Relaxed structures: P63/mmc MoTe2(0001) on Fdd2 Ag2O3(010)

5 cells of MoTe2(0001) on 3 of Ag2O3(010), with [11-20] along [001]; the film is strained by +2.4% and +2.1% in the plane and −1.5% along its normal. The learned potential PET-MAD placed the film on the substrate, for up to three pairs of terminations. DFT then relaxed up to 6 Å on each side of the interface, with the rest of the substrate held and the rest of the film rigid, and the same atoms of each slab alone.

The interface (42 Ag, 20 Mo, 63 O and 40 Te atoms), relaxed in r2SCAN+rVV10:
165
Lattice="3.6209 0 0 -1.8104 15.7165 0 0 0 61.44" pbc="T T F"
O 2.613 2.629 6.837
O 0.802 7.867 6.837
O -1.008 13.106 6.837
Ag 1.229 3.938 7.308
Ag -0.582 9.177 7.308
Ag 1.229 14.415 7.308
O 1.602 0.024 7.583
O -0.208 5.263 7.583
O 1.602 10.502 7.583
Ag 2.797 1.435 8.399
Ag 0.986 6.674 8.399
Ag -0.824 11.913 8.399
O 0.573 2.783 8.984
O 2.383 8.021 8.984
O 0.573 13.26 8.984
O 3.2 0.175 9.993
O 1.389 5.414 9.993
O -0.421 10.653 9.993
Ag 0 3.993 10.479
Ag 1.81 9.232 10.479
Ag 0 14.471 10.479
O 2.358 2.618 11.104
O 0.547 7.856 11.104
O -1.263 13.095 11.104
Ag -0.022 1.219 11.689
Ag 1.789 6.458 11.689
Ag -0.022 11.697 11.689
O -0.414 5.058 12.147
O 1.397 10.297 12.147
O -0.414 15.536 12.147
O 0.492 2.439 13.246
O 2.302 7.678 13.246
O 0.492 12.917 13.246
Ag 2.72 3.855 13.707
Ag 0.909 9.094 13.707
Ag -0.901 14.333 13.707
O 3.278 0 14.309
O 1.468 5.239 14.309
O -0.343 10.478 14.309
Ag 0.909 1.383 14.911
Ag 2.72 6.622 14.911
Ag 0.909 11.861 14.911
O 2.302 2.8 15.372
O 0.492 8.039 15.372
O -1.319 13.277 15.372
O 1.397 0.18 16.471
O -0.414 5.419 16.471
O 1.397 10.658 16.471
Ag 1.815 4.003 16.932
Ag 0.004 9.242 16.932
Ag 1.815 14.48 16.932
O 0.562 2.619 17.534
O 2.373 7.858 17.534
O 0.562 13.097 17.534
Ag 1.815 1.236 18.136
Ag 0.004 6.475 18.136
Ag 1.815 11.714 18.136
O 1.397 5.058 18.597
O -0.414 10.297 18.597
O 1.397 15.536 18.597
O 2.302 2.439 19.696
O 0.492 7.678 19.696
O -1.319 12.917 19.696
Ag 0.909 3.855 20.157
Ag -0.901 9.094 20.157
Ag 0.909 14.333 20.157
O 1.468 0 20.759
O -0.343 5.239 20.759
O 1.468 10.478 20.759
Ag 2.72 1.383 21.361
Ag 0.909 6.622 21.361
Ag -0.901 11.861 21.361
O 0.492 2.8 21.822
O 2.302 8.039 21.822
O 0.492 13.277 21.822
O 3.207 0.18 22.921
O 1.397 5.419 22.921
O -0.414 10.658 22.921
Ag 0.041 3.988 23.401
Ag 1.797 9.267 23.406
Ag -0.009 14.476 23.39
O 2.447 2.587 23.992
O -1.309 13.126 23.972
O 0.563 7.863 24.134
Ag -0.035 11.755 24.546
Ag 0.067 1.19 24.577
Ag 1.853 6.427 24.62
O -0.363 5.024 25.106
O 1.301 10.334 25.125
O -0.414 15.444 25.109
O 0.671 2.394 26.056
Ag -0.099 8.975 26.116
O 0.216 12.649 26.28
O 2.184 7.368 26.392
Ag 2.94 3.768 26.713
Ag -1.016 14.203 26.675
Ag 1.896 11.183 27.156
O 3.364 0.03 27.284
Ag 0.422 6.399 27.323
Ag 1.257 1.256 27.701
O 2.196 5.26 27.835
O 2.649 2.58 28.293
O 0.538 8.82 28.41
O 1.782 13.417 28.472
O -0.34 11.272 28.948
Te 0.183 9.646 30.056
Te -1.355 12.706 30.145
Te 2.01 0.264 30.152
Te 0.184 3.469 30.182
Te 2.003 6.505 30.23
Mo 0.34 13.851 31.835
Mo 0.199 1.326 31.882
Mo 1.954 10.591 31.872
Mo 2.032 4.429 32
Mo 0.181 7.553 31.978
Te 2.026 0.227 33.626
Te 2.125 12.767 33.573
Te 0.221 3.347 33.735
Te 1.993 6.515 33.748
Te 0.15 9.636 33.685
Te 0.21 1.248 37.151
Te 2.021 4.392 37.151
Te 0.21 7.535 37.151
Te 2.021 10.678 37.151
Te 0.21 13.821 37.151
Mo 2.021 0.199 38.923
Mo 0.21 3.342 38.923
Mo 2.021 6.485 38.923
Mo 0.21 9.628 38.923
Mo 2.021 12.772 38.923
Te 0.209 1.247 40.695
Te 2.019 4.391 40.695
Te 0.209 7.534 40.695
Te 2.019 10.677 40.695
Te 0.209 13.82 40.695
Te 2.017 0.202 44.166
Te 0.207 3.345 44.166
Te 2.017 6.488 44.166
Te 0.206 9.632 44.166
Te 2.017 12.775 44.166
Mo 0.206 1.251 45.938
Mo 2.017 4.395 45.938
Mo 0.206 7.538 45.938
Mo 2.017 10.681 45.938
Mo 0.206 13.824 45.938
Te 2.018 0.202 47.708
Te 0.207 3.345 47.708
Te 2.018 6.488 47.708
Te 0.207 9.631 47.708
Te 2.018 12.775 47.708
Te 0.212 1.25 51.09
Te 2.023 4.393 51.09
Te 0.212 7.536 51.09
Te 2.023 10.68 51.09
Te 0.212 13.823 51.09
Mo 2.023 0.203 52.856
Mo 0.213 3.346 52.856
Mo 2.023 6.49 52.856
Mo 0.213 9.633 52.856
Mo 2.023 12.776 52.856
Te 0.213 1.25 54.623
Te 2.024 4.394 54.623
Te 0.213 7.537 54.623
Te 2.024 10.68 54.623
Te 0.213 13.824 54.623

The strained slab of P63/mmc MoTe2(0001) alone (20 Mo and 40 Te atoms), relaxed in r2SCAN+rVV10:
60
Lattice="3.6209 0 0 -1.8104 15.7165 0 0 0 38.4" pbc="T T F"
Te 2.03 0.173 7.009
Te 0.219 3.316 7.009
Te 2.03 6.46 7.009
Te 0.219 9.603 7.009
Te 2.03 12.746 7.009
Mo 0.218 1.223 8.776
Mo 2.028 4.367 8.775
Mo 0.218 7.51 8.776
Mo 2.028 10.653 8.775
Mo 0.217 13.796 8.775
Te 2.029 0.173 10.543
Te 0.219 3.317 10.543
Te 2.029 6.46 10.543
Te 0.218 9.604 10.543
Te 2.029 12.746 10.543
Te 0.224 1.224 13.919
Te 2.034 4.367 13.919
Te 0.224 7.51 13.919
Te 2.034 10.653 13.919
Te 0.224 13.797 13.919
Mo 2.034 0.174 15.692
Mo 0.224 3.317 15.692
Mo 2.034 6.46 15.692
Mo 0.224 9.604 15.692
Mo 2.034 12.747 15.692
Te 0.222 1.222 17.464
Te 2.033 4.366 17.464
Te 0.222 7.509 17.464
Te 2.032 10.652 17.464
Te 0.222 13.796 17.464
Te 2.03 0.177 20.934
Te 0.22 3.32 20.934
Te 2.03 6.463 20.934
Te 0.22 9.607 20.934
Te 2.03 12.75 20.934
Mo 0.22 1.227 22.706
Mo 2.03 4.37 22.706
Mo 0.22 7.513 22.706
Mo 2.03 10.656 22.706
Mo 0.22 13.8 22.706
Te 2.031 0.177 24.477
Te 0.221 3.32 24.477
Te 2.031 6.463 24.477
Te 0.221 9.607 24.477
Te 2.031 12.75 24.477
Te 0.226 1.225 27.858
Te 2.036 4.368 27.858
Te 0.226 7.511 27.858
Te 2.036 10.655 27.858
Te 0.226 13.798 27.858
Mo 2.037 0.178 29.624
Mo 0.226 3.322 29.624
Mo 2.037 6.465 29.624
Mo 0.226 9.608 29.624
Mo 2.037 12.752 29.624
Te 0.227 1.226 31.392
Te 2.037 4.369 31.392
Te 0.227 7.512 31.392
Te 2.037 10.656 31.392
Te 0.227 13.799 31.392
